Relaxed point defects in ZrO2 (Pca21)

Each is one defect in a periodic cell, named by the atoms that it adds and removes. Nearby atoms may have rearranged, and its site needn't be the most stable one. Unless it was free, the lattice is the bulk crystal's, which may come from another functional.

One interstitial Ni atom (NiO64Zr32, charge -1, atomic moments summing to 0.8 μB), loosely relaxed in r2SCAN:
97
Lattice="10.5737 0 0 5.2868 -10.1458 0 5.2868 0 -10.1966" pbc="T T T"
Zr 18.687 -6.278 -10.19
Zr 10.751 -3.879 -10.171
Zr 16.022 -3.912 -10.184
Zr 13.336 -6.347 -10.11
O 19.927 -9.982 -8.967
O 6.711 -0.19 -8.972
O 14.627 -9.971 -8.944
O 17.314 -5.288 -8.901
O 12.061 -5.151 -8.887
O 9.372 -4.897 -8.913
O 14.679 -4.901 -8.888
O 11.972 -0.223 -8.93
O 11.565 -7.661 -8.781
O 16.581 -7.961 -8.385
O 6.021 -2.897 -8.367
O 8.644 -2.2 -8.372
O 13.954 -2.188 -8.39
O 8.692 -7.291 -8.329
O 13.996 -7.283 -8.322
O 11.288 -2.87 -8.335
Ni 10.185 -8.573 -7.822
Zr 10.39 -1.175 -7.659
Zr 12.95 -8.964 -7.614
Zr 18.244 -8.999 -7.625
Zr 15.718 -6.263 -7.635
Zr 10.472 -6.17 -7.578
Zr 7.775 -3.893 -7.646
Zr 13.109 -3.854 -7.629
Zr 5.16 -1.167 -7.637
O 9.127 -10.024 -6.366
O 14.452 -9.946 -6.38
O 6.542 -5.282 -6.354
O 9.198 -4.836 -6.357
O 11.783 -0.209 -6.374
O 11.853 -5.251 -6.327
O 14.472 -4.884 -6.35
O 6.617 -0.363 -6.311
O 7.234 -7.978 -5.807
O 12.558 -7.959 -5.797
O 15.189 -7.245 -5.788
O 7.263 -2.944 -5.79
O 12.523 -2.897 -5.798
O 4.592 -2.229 -5.821
O 9.896 -2.183 -5.796
O 9.894 -7.146 -5.682
Zr 10.774 -8.972 -5.174
Zr 16.007 -8.975 -5.108
Zr 8.12 -6.255 -5.09
Zr 13.415 -6.249 -5.078
Zr 5.484 -3.901 -5.087
Zr 10.752 -3.893 -5.071
Zr 8.124 -1.207 -5.092
Zr 13.391 -1.218 -5.087
O 9.372 -9.98 -3.851
O 11.99 -0.216 -3.853
O 14.643 -9.975 -3.829
O 6.728 -5.282 -3.783
O 12.018 -5.267 -3.794
O 9.363 -4.875 -3.782
O 14.663 -4.892 -3.8
O 6.726 -0.188 -3.812
O 5.988 -7.99 -3.282
O 11.298 -7.954 -3.258
O 8.645 -7.27 -3.278
O 13.941 -7.27 -3.272
O 6.01 -2.896 -3.261
O 11.301 -2.9 -3.256
O 3.364 -2.201 -3.253
O 8.647 -2.217 -3.243
Zr 7.803 -8.993 -2.632
Zr 13.048 -8.958 -2.559
Zr 5.151 -1.183 -2.571
Zr 10.407 -1.209 -2.571
Zr 5.147 -6.275 -2.546
Zr 10.402 -6.282 -2.533
Zr 7.78 -3.921 -2.509
Zr 13.07 -3.907 -2.526
O 9.17 -9.97 -1.302
O 14.455 -9.982 -1.308
O 11.788 -5.28 -1.251
O 3.86 -4.909 -1.255
O 1.268 -0.246 -1.324
O 6.521 -0.198 -1.273
O 6.477 -5.276 -1.225
O 9.117 -4.931 -1.223
O 7.263 -7.974 -0.887
O 4.554 -7.302 -0.77
O 12.516 -7.974 -0.708
O 9.862 -7.282 -0.699
O 1.955 -2.915 -0.699
O 7.228 -2.882 -0.71
O 4.598 -2.194 -0.726
O 9.878 -2.216 -0.735
Zr 5.524 -8.976 -0.137
Zr 10.725 -8.984 -0.01
Zr 2.826 -1.193 -0.024
Zr 8.11 -1.187 -0.018

One interstitial Ni atom (NiO64Zr32, charge +3, atomic moments summing to 1 μB), loosely relaxed in r2SCAN:
97
Lattice="10.5737 0 0 5.2868 -10.1458 0 5.2868 0 -10.1966" pbc="T T T"
Zr 10.684 -8.955 -10.144
Ni 13.786 -8.742 -9.955
O 12.357 -10.003 -9.045
O 14.872 -9.867 -8.969
O 20.075 -10.046 -8.858
O 11.987 -5.227 -8.924
O 17.297 -5.208 -8.929
O 9.356 -4.86 -8.924
O 14.639 -4.923 -8.93
O 12.163 -0.139 -8.911
O 13.836 -7.39 -8.591
O 6.086 -2.75 -8.514
O 16.673 -7.896 -8.419
O 8.662 -7.288 -8.435
O 11.303 -2.842 -8.419
O 13.952 -2.26 -8.382
O 8.662 -2.168 -8.406
O 11.25 -7.94 -8.29
Zr 15.723 -6.273 -7.691
Zr 7.781 -3.881 -7.66
Zr 10.435 -1.191 -7.65
Zr 18.402 -8.939 -7.581
Zr 10.38 -6.26 -7.646
Zr 13.026 -3.89 -7.623
Zr 5.081 -1.289 -7.54
Zr 13.013 -8.849 -7.355
O 14.39 -10.04 -6.368
O 6.469 -5.296 -6.402
O 11.767 -5.283 -6.367
O 9.102 -4.91 -6.37
O 14.433 -4.924 -6.389
O 6.444 -0.159 -6.405
O 11.743 -0.188 -6.372
O 9.084 -10.015 -6.29
O 14.955 -7.414 -6.063
O 9.772 -7.321 -5.854
O 7.135 -2.877 -5.899
O 9.82 -2.247 -5.889
O 17.708 -7.951 -5.821
O 12.462 -2.909 -5.837
O 4.508 -2.251 -5.811
O 12.382 -7.936 -5.667
Zr 15.965 -8.982 -5.135
Zr 8.065 -6.274 -5.098
Zr 13.358 -6.223 -5.087
Zr 5.426 -3.945 -5.119
Zr 10.683 -3.912 -5.103
Zr 8.06 -1.243 -5.109
Zr 13.311 -1.244 -5.063
Zr 10.633 -8.989 -5.044
O 6.673 -0.225 -3.858
O 14.616 -9.983 -3.833
O 6.674 -5.264 -3.842
O 11.947 -5.309 -3.82
O 9.326 -4.927 -3.828
O 14.604 -4.904 -3.843
O 11.938 -0.209 -3.845
O 9.301 -9.996 -3.741
O 5.978 -7.951 -3.318
O 8.63 -7.298 -3.283
O 13.954 -7.289 -3.338
O 5.986 -2.889 -3.314
O 11.272 -2.889 -3.315
O 3.336 -2.216 -3.254
O 8.632 -2.218 -3.324
O 11.243 -8.023 -3.202
Zr 7.697 -8.994 -2.65
Zr 13.082 -9.003 -2.624
Zr 5.106 -6.265 -2.559
Zr 10.403 -6.298 -2.565
Zr 7.762 -3.89 -2.597
Zr 13.016 -3.927 -2.592
Zr 5.139 -1.244 -2.568
Zr 10.4 -1.191 -2.55
O 11.779 -5.307 -1.272
O 6.511 -5.246 -1.298
O 3.866 -4.868 -1.291
O 9.179 -4.866 -1.309
O 1.163 -0.157 -1.274
O 6.545 -0.234 -1.303
O 14.418 -9.958 -1.25
O 9.016 -9.87 -1.171
O 12.624 -7.915 -0.813
O 7.22 -2.901 -0.756
O 12.478 -2.928 -0.802
O 9.865 -2.22 -0.766
O 7.238 -7.875 -0.748
O 4.645 -7.236 -0.728
O 4.566 -2.155 -0.738
O 9.828 -7.335 -0.64
Zr 11.074 -8.945 -0.023
Zr 13.41 -6.211 -0.007
Zr 8.063 -6.042 -0.05
Zr 5.442 -3.867 -0.019
Zr 10.742 -3.905 -0.034
Zr 2.763 -1.338 0.001
Zr 8.142 -1.239 -0.004

One interstitial Ni atom (NiO128Zr64), loosely relaxed in r2SCAN:
193
Lattice="0 10.1458 10.1966 0 10.1458 -10.1966 -10.5737 10.1458 0" pbc="T T T"
O -1.241 10.285 -8.993
O -3.859 15.027 -8.917
O -6.502 15.418 -8.92
O -9.144 20.126 -8.943
O -7.219 18.107 -8.37
O -1.915 13.025 -8.328
Zr -0.135 8.938 -7.652
Zr -2.961 11.33 -7.658
Ni -0.447 11.597 -7.586
Zr -5.46 14.064 -7.649
Zr -8.087 16.407 -7.65
O -1.393 10.397 -6.414
O -4.067 15.043 -6.369
O -6.706 15.406 -6.371
O -9.261 19.981 -6.321
O -0.706 7.97 -5.825
O -3.369 12.344 -5.829
O -5.996 13.031 -5.832
O -8.619 17.375 -5.804
O -3.356 17.42 -5.83
O -5.987 18.099 -5.832
O -8.598 22.482 -5.823
O -0.677 13.163 -5.65
Zr -2.467 8.974 -5.104
Zr -5.139 11.338 -5.087
Zr -7.77 14.04 -5.107
Zr -2.476 14.048 -5.088
Zr -10.403 16.406 -5.102
Zr -5.121 16.404 -5.098
Zr -7.741 19.095 -5.096
Zr -10.353 21.486 -5.096
O -1.211 5.264 -3.818
O -3.856 9.961 -3.825
O -6.501 10.326 -3.824
O -1.211 10.341 -3.839
O -9.149 15.03 -3.816
O -3.867 15.04 -3.813
O -6.505 15.409 -3.816
O -1.227 15.436 -3.807
O -9.13 20.116 -3.807
O -3.858 20.111 -3.829
O -6.494 20.477 -3.82
O -9.139 25.19 -3.816
O -1.939 7.963 -3.288
O -4.586 12.334 -3.27
O -7.211 13.021 -3.3
O -9.866 17.415 -3.275
O -4.575 17.416 -3.278
O -7.215 18.095 -3.254
O -1.94 18.107 -3.284
O -9.843 22.5 -3.253
O -7.211 23.182 -3.274
O -1.957 13.051 -3.237
Zr -0.162 3.887 -2.555
Zr -2.796 6.256 -2.552
Zr -5.442 8.961 -2.553
Zr -0.158 8.975 -2.564
Zr -8.081 11.325 -2.582
Zr -2.803 11.334 -2.553
Zr -0.167 14.044 -2.563
Zr -5.446 19.105 -2.553
Zr -8.086 21.488 -2.55
Zr -5.451 14.038 -2.549
Zr -8.095 16.401 -2.548
Zr -2.806 16.406 -2.549
O -1.429 5.252 -1.265
O -4.067 9.96 -1.273
O -6.712 10.331 -1.278
O -1.424 10.335 -1.28
O -9.368 15.031 -1.26
O -4.078 15.033 -1.267
O -6.726 15.397 -1.264
O -1.429 15.408 -1.266
O -9.355 20.108 -1.271
O -4.066 20.105 -1.283
O -6.711 20.479 -1.275
O -9.357 25.177 -1.273
O -8.634 12.339 -0.791
O -0.728 2.857 -0.749
O -3.348 7.264 -0.727
O -5.992 7.954 -0.729
O -0.711 7.96 -0.737
O -3.352 12.333 -0.721
O -6.002 13.028 -0.726
O -0.703 13.034 -0.725
O -8.645 17.416 -0.727
O -3.358 17.401 -0.721
O -5.995 18.104 -0.718
O -0.715 18.094 -0.747
O -8.628 22.478 -0.711
O -3.355 22.472 -0.715
O -6.001 23.175 -0.737
O -8.632 27.551 -0.724
Zr -10.386 11.305 -0.09
Zr -2.472 3.877 0.002
Zr -5.117 6.257 -0.009
Zr -7.759 8.959 -0.006
Zr -2.48 8.967 -0.008
Zr -5.128 11.333 -0.004
Zr -7.777 14.023 0.014
Zr -2.481 14.034 -0.007
Zr -10.412 16.413 -0.004
Zr -5.131 16.401 0.003
Zr -7.773 19.115 -0.013
Zr -2.483 19.102 -0.023
Zr -10.412 21.482 -0.007
Zr -5.147 21.467 -0.036
Zr -7.771 24.184 -0.004
Zr -10.411 26.546 -0.014
O -1.221 5.267 1.281
O -3.859 9.96 1.273
O -6.502 10.33 1.275
O -1.218 10.338 1.268
O -3.854 15.033 1.28
O -9.128 15.082 1.289
O -6.498 15.404 1.286
O -1.211 15.41 1.277
O -9.149 20.107 1.272
O -3.916 20.076 1.261
O -6.52 20.492 1.274
O -9.144 25.18 1.277
O -9.742 12.5 1.647
O -4.578 7.266 1.815
O -1.934 7.965 1.823
O -4.569 12.338 1.821
O -7.191 13.016 1.828
O -1.93 13.035 1.821
O -9.866 17.422 1.829
O -4.585 17.401 1.838
O -7.225 18.114 1.817
O -1.929 18.098 1.819
O -9.866 22.484 1.824
O -4.617 22.5 1.793
O -7.229 23.192 1.829
O -9.843 27.556 1.806
Zr -2.815 6.273 2.539
Zr -5.444 8.973 2.541
Zr -0.159 8.975 2.542
Zr -2.803 11.336 2.537
Zr -5.439 14.034 2.547
Zr -0.158 14.04 2.541
Zr -2.8 16.406 2.543
Zr -5.47 19.097 2.538
Zr -8.094 21.483 2.538
Zr -0.143 3.998 2.602
Zr -8.106 11.317 2.563
Zr -8.075 16.421 2.553
O -1.419 5.316 3.832
O -4.06 9.962 3.821
O -6.684 10.346 3.824
O -1.423 10.343 3.814
O -4.059 15.042 3.831
O -9.329 15.066 3.846
O -6.703 15.414 3.833
O -1.42 15.417 3.828
O -9.353 20.115 3.816
O -4.083 20.104 3.828
O -6.716 20.484 3.825
O -9.355 25.173 3.825
O -0.698 7.979 4.384
O -3.347 12.341 4.369
O -5.976 13.048 4.386
O -0.707 13.037 4.368
O -8.64 17.427 4.373
O -3.345 17.424 4.383
O -5.999 18.099 4.369
O -8.635 22.486 4.372
Zr -2.482 8.973 5.082
Zr -5.121 11.334 5.087
Zr -7.75 14.047 5.105
Zr -2.478 14.04 5.09
Zr -10.411 16.426 5.114
Zr -5.115 16.408 5.094
Zr -7.768 19.113 5.09
Zr -10.413 21.482 5.08
O -1.219 10.339 6.356
O -3.851 15.037 6.379
O -6.495 15.412 6.378
O -9.151 20.105 6.356
O -4.576 12.338 6.926
O -1.936 13.032 6.913
O -9.859 17.411 6.927
O -4.575 17.408 6.928
O -7.218 18.103 6.921
O -9.867 22.477 6.913
Zr -0.173 8.96 7.617
Zr -2.805 11.335 7.632
Zr -5.44 14.039 7.641
Zr -8.084 16.406 7.648
O -1.421 10.323 8.884
O -4.061 15.026 8.93
O -6.707 15.407 8.927
O -9.342 20.084 8.893

One interstitial Ni atom (NiO128Zr64, charge +1, atomic moments summing to 1 μB), relaxed in r2SCAN:
193
Lattice="0 10.1458 10.1966 0 10.1458 -10.1966 -10.5737 10.1458 0" pbc="T T T"
O -1.182 10.391 -8.884
O -3.875 15.042 -8.92
O -6.514 15.43 -8.918
O -9.143 20.156 -8.909
O -1.967 13.069 -8.354
O -7.228 18.121 -8.356
Zr -0.14 8.919 -7.617
Zr -3.019 11.345 -7.646
Zr -5.473 14.077 -7.649
Zr -8.089 16.409 -7.648
Ni -0.591 11.674 -7.428
O -1.471 10.328 -6.362
O -4.067 15.042 -6.369
O -6.708 15.415 -6.368
O -9.309 20.035 -6.311
O -0.673 12.98 -5.9
O -0.711 7.951 -5.814
O -3.398 12.357 -5.83
O -6.007 13.034 -5.834
O -8.631 17.391 -5.809
O -3.352 17.414 -5.821
O -5.987 18.102 -5.822
O -8.61 22.47 -5.808
Zr -2.492 8.955 -5.077
Zr -5.165 11.346 -5.07
Zr -7.771 14.037 -5.104
Zr -2.479 14.037 -5.115
Zr -10.406 16.394 -5.096
Zr -5.121 16.404 -5.095
Zr -7.742 19.093 -5.095
Zr -10.337 21.434 -5.005
O -1.215 5.262 -3.82
O -3.856 9.971 -3.815
O -6.507 10.326 -3.807
O -1.199 10.315 -3.8
O -9.147 15.028 -3.817
O -3.846 15.021 -3.828
O -6.499 15.404 -3.817
O -1.214 15.398 -3.832
O -9.114 20.105 -3.778
O -3.852 20.108 -3.818
O -6.487 20.475 -3.81
O -9.141 25.184 -3.818
O -1.935 7.955 -3.271
O -4.577 12.341 -3.26
O -7.208 13.021 -3.29
O -1.908 13.007 -3.327
O -9.864 17.408 -3.266
O -4.57 17.402 -3.273
O -7.207 18.092 -3.266
O -1.927 18.097 -3.278
O -9.833 22.498 -3.255
O -7.208 23.178 -3.28
Zr -0.163 3.893 -2.553
Zr -2.804 6.255 -2.55
Zr -8.083 11.33 -2.567
Zr -8.087 16.399 -2.556
Zr -2.803 16.403 -2.559
Zr -5.436 19.099 -2.552
Zr -5.448 8.959 -2.538
Zr -0.155 8.954 -2.528
Zr -2.799 11.336 -2.547
Zr -5.447 14.042 -2.547
Zr -0.159 14.049 -2.55
Zr -8.065 21.491 -2.527
O -1.421 5.265 -1.274
O -4.071 9.969 -1.265
O -6.714 10.342 -1.262
O -1.431 10.342 -1.262
O -9.354 15.035 -1.267
O -4.069 15.048 -1.273
O -6.717 15.41 -1.265
O -1.422 15.412 -1.279
O -9.356 20.117 -1.255
O -4.062 20.107 -1.277
O -6.706 20.476 -1.268
O -9.353 25.182 -1.271
O -8.635 12.347 -0.756
O -0.723 2.883 -0.731
O -3.354 7.272 -0.724
O -5.998 7.966 -0.715
O -0.716 7.973 -0.717
O -3.355 12.353 -0.736
O -6 13.041 -0.723
O -0.714 13.036 -0.739
O -8.644 17.429 -0.738
O -3.348 17.426 -0.727
O -5.996 18.11 -0.715
O -0.709 18.11 -0.72
O -8.635 22.486 -0.71
O -3.364 22.481 -0.716
O -6.012 23.172 -0.74
O -8.635 27.561 -0.718
Zr -10.38 11.333 -0.079
Zr -2.491 3.889 -0.008
Zr -5.122 6.262 -0.01
Zr -7.766 8.968 0.009
Zr -2.492 8.977 0.005
Zr -5.126 11.342 -0.002
Zr -7.765 14.039 0.002
Zr -2.483 14.044 -0.001
Zr -10.4 16.434 -0.029
Zr -5.129 16.411 -0.002
Zr -7.779 19.124 -0.002
Zr -2.479 19.098 -0.001
Zr -10.419 21.486 0.002
Zr -5.153 21.468 -0.038
Zr -7.773 24.19 0.001
Zr -10.406 26.55 -0.011
O -1.24 5.325 1.256
O -3.865 9.973 1.281
O -6.499 10.345 1.286
O -1.222 10.348 1.283
O -3.858 15.043 1.277
O -9.139 15.087 1.271
O -6.502 15.414 1.282
O -1.219 15.424 1.274
O -9.155 20.113 1.285
O -3.905 20.087 1.266
O -6.522 20.497 1.279
O -9.154 25.19 1.277
O -9.796 12.486 1.726
O -4.584 7.275 1.822
O -1.949 7.983 1.841
O -4.571 12.35 1.82
O -7.21 13.031 1.825
O -1.934 13.042 1.819
O -9.872 17.42 1.83
O -4.581 17.413 1.829
O -7.232 18.116 1.819
O -1.929 18.124 1.825
O -9.872 22.492 1.827
O -4.641 22.508 1.788
O -7.242 23.204 1.836
O -9.853 27.564 1.815
Zr -0.147 4.079 2.511
Zr -2.829 6.288 2.54
Zr -5.444 8.979 2.549
Zr -0.165 8.976 2.548
Zr -2.803 11.342 2.548
Zr -5.441 14.042 2.547
Zr -0.164 14.047 2.544
Zr -2.806 16.41 2.545
Zr -5.479 19.101 2.544
Zr -8.1 21.49 2.549
Zr -8.066 11.337 2.569
Zr -8.076 16.429 2.556
O -1.417 5.275 3.822
O -4.064 9.967 3.83
O -6.694 10.342 3.833
O -1.428 10.346 3.834
O -4.066 15.048 3.826
O -9.352 15.059 3.833
O -6.713 15.411 3.831
O -1.426 15.417 3.826
O -9.367 20.117 3.83
O -4.127 20.122 3.839
O -6.736 20.484 3.837
O -9.354 25.177 3.826
O -0.706 7.969 4.383
O -3.352 12.346 4.373
O -5.985 13.039 4.376
O -0.71 13.039 4.372
O -8.642 17.423 4.377
O -3.358 17.428 4.37
O -6.012 18.096 4.364
O -8.646 22.487 4.384
Zr -2.482 8.974 5.091
Zr -5.119 11.335 5.1
Zr -7.756 14.039 5.101
Zr -2.48 14.043 5.093
Zr -10.406 16.434 5.116
Zr -5.126 16.41 5.096
Zr -7.777 19.116 5.099
Zr -10.419 21.484 5.098
O -1.22 10.336 6.385
O -3.859 15.038 6.376
O -6.499 15.41 6.378
O -9.153 20.105 6.376
O -4.572 12.338 6.931
O -1.934 13.032 6.92
O -9.863 17.409 6.934
O -4.577 17.417 6.922
O -7.22 18.103 6.926
O -9.868 22.477 6.936
Zr -0.167 8.962 7.638
Zr -2.803 11.337 7.646
Zr -5.443 14.042 7.643
Zr -8.079 16.407 7.65
O -1.417 10.337 8.939
O -4.067 15.034 8.926
O -6.706 15.412 8.929
O -9.344 20.097 8.916
